Relaxed structures from a DFT study of a free-standing (111) film of 2 cation layers cut from polar orthorhombic (Pca21) Hf0.5Zr0.5O2; polar axis c, Hf and Zr in alternate planes, 1×2 cell, with 1 × (O²⁻ added on the positive face and O²⁻ taken off on the negative face) per 91 Å² cell

They can include metastable forms, forms that only their symmetry keeps from distorting, and reference structures, such as a clean host or a free molecule. Many lattices were held, and may come from another functional. Learned potentials proposed many of the starting structures, and made any amorphous part.

A film (8 Hf, 32 O and 8 Zr atoms), relaxed in r2SCAN+rVV10:
48
Lattice="7.1419 0 0 7.0829 12.7104 0 0 0 19.4" pbc="T T F"
O 9.135 10.859 7.021
O 0.805 0.392 7.321
O 4.671 6.23 7.283
O 12.119 12.136 7.344
O 8.642 5.594 7.54
O 7.175 8.635 7.541
O 3.568 2.661 7.615
Zr 7.36 11.194 7.896
O 6.849 2.701 8.041
Zr 3.451 4.884 8.061
O 10.493 8.788 8.13
Hf 5.256 1.249 8.272
Zr 1.798 1.691 8.341
Zr 5.357 7.93 8.258
Hf 10.651 10.978 8.301
Hf 8.723 7.654 8.447
Hf 7.189 4.573 8.77
O 3.347 0.385 9.035
O 12.661 10.01 8.957
O 9.024 3.733 9.285
O 5.095 4.491 9.314
O 6.981 6.545 9.261
O 8.698 11.013 9.421
O 13.572 12.655 9.381
O 10.101 6.407 9.467
O 4.986 1.981 10.174
O 5.077 7.794 10.255
O 8.372 8.429 10.282
O 1.338 1.534 10.456
O 10.935 11.054 10.606
O 7.063 4.146 10.996
Hf 12.405 9.638 11.061
Zr 3.699 0.49 11.212
Zr 4.966 3.78 11.194
Zr 9.059 10.168 11.231
Hf 7.121 12.69 11.213
Hf 8.911 3.361 11.261
O 3.196 4.687 11.314
Hf 10.566 6.796 11.385
O 6.985 10.731 11.415
Zr 6.948 6.93 11.451
O 10.569 8.872 11.929
O 5.215 5.833 12.004
O 9.054 12.204 12.005
O 3.333 2.333 12.121
O 5.464 0.26 12.153
O 8.733 6.477 12.197
O 6.347 8.486 12.379

A film (8 Hf, 32 O and 8 Zr atoms), relaxed in r2SCAN+rVV10:
48
Lattice="7.1419 0 0 7.0829 12.7104 0 0 0 19.1" pbc="T T F"
O 0.945 0.321 7.018
O 4.838 6.094 7.05
O 7.048 8.435 7.116
O 12.281 12.26 7.114
O 3.6 2.733 7.315
O 8.785 5.691 7.303
O 10.615 8.737 7.495
O 8.802 10.592 7.653
O 6.907 2.78 7.768
Zr 3.527 4.892 7.907
Zr 1.777 1.741 7.979
Zr 5.339 7.846 7.963
Hf 8.777 7.807 7.952
Hf 10.719 10.991 7.997
Zr 7.026 11.461 7.986
Hf 5.149 1.466 8.061
Hf 7.321 4.673 8.528
O 3.367 0.332 8.613
O 12.527 10.123 8.623
O 7.045 6.66 8.971
O 6.542 0.435 9.135
O 9.078 3.73 9.058
O 5.236 4.442 9.118
O 10.299 6.505 9.204
O 8.579 8.561 9.763
O 1.606 1.384 10.022
O 4.669 2.018 10.027
O 10.473 10.89 10.012
O 5.194 8.024 10.053
O 7.267 11.007 10.057
O 7.304 4.616 10.636
Hf 12.402 9.999 10.718
Zr 3.429 0.411 10.871
Hf 7.132 0.287 11.041
Zr 5.301 3.809 11.005
Zr 7.048 7.067 11.016
Hf 8.881 3.187 11.084
Hf 10.712 6.867 11.116
Zr 8.822 9.952 11.162
O 3.362 4.511 11.299
O 12.362 12.11 11.465
O 6.957 2.275 11.689
O 5.384 6.038 11.747
O 10.68 9 11.709
O 8.829 6.812 11.837
O 6.9 9.097 11.772
O 8.795 12.04 11.772
O 2.966 1.904 12.082
